Relaxed structures: Cmcm TiSi2(021) on F-43m BN(110)

2 cells of TiSi2(021) on 6 of BN(110), with [100] along [001]; the film is strained by +2.5% and +0.3% in the plane and −0.7% along its normal. The learned potential PET-MAD placed the film on the substrate, for up to three pairs of terminations. DFT then relaxed up to 6 Å on each side of the interface, with the rest of the substrate held and the rest of the film rigid, and the same atoms of each slab alone.

The strained slab of Cmcm TiSi2(021) alone (32 Si and 16 Ti atoms), relaxed in r2SCAN+rVV10:
48
Lattice="0 3.6106 0 -15.3184 0 0 0 0 25.6" pbc="T T F"
Si -5.669 1.094 6.985
Si -13.328 2.899 6.985
Si -9.132 1.094 7.282
Si -1.472 2.9 7.282
Ti -11.7 1.094 7.998
Ti -4.041 2.899 7.997
Ti -14.904 1.094 8.275
Ti -7.245 2.9 8.275
Si -2.199 1.094 8.756
Si -9.858 2.9 8.756
Si -5.434 1.094 9.275
Si -13.093 2.899 9.275
Si -7.68 1.094 10.053
Si -0.02 2.9 10.053
Si -10.72 1.095 10.438
Si -3.061 2.9 10.438
Ti -13.322 1.094 11.105
Ti -5.663 2.899 11.105
Ti -1.299 1.095 11.387
Ti -8.958 2.9 11.387
Si -3.886 1.095 11.988
Si -11.546 2.9 11.988
Si -7.02 1.092 12.391
Si -14.679 2.897 12.391
Si -9.264 1.097 13.218
Si -1.604 2.902 13.218
Si -12.394 1.097 13.586
Si -4.735 2.902 13.586
Ti -14.956 1.093 14.198
Ti -7.296 2.898 14.198
Ti -2.951 1.094 14.465
Ti -10.61 2.899 14.465
Si -5.523 1.097 15.122
Si -13.182 2.902 15.122
Si -8.594 1.095 15.534
Si -0.934 2.9 15.534
Si -10.846 1.094 16.308
Si -3.187 2.899 16.308
Si -14.05 1.094 16.747
Si -6.391 2.9 16.747
Ti -1.34 1.093 17.341
Ti -9 2.899 17.341
Ti -4.57 1.094 17.569
Ti -12.229 2.899 17.569
Si -7.117 1.095 18.22
Si -14.776 2.901 18.22
Si -10.642 1.095 18.61
Si -2.983 2.9 18.61
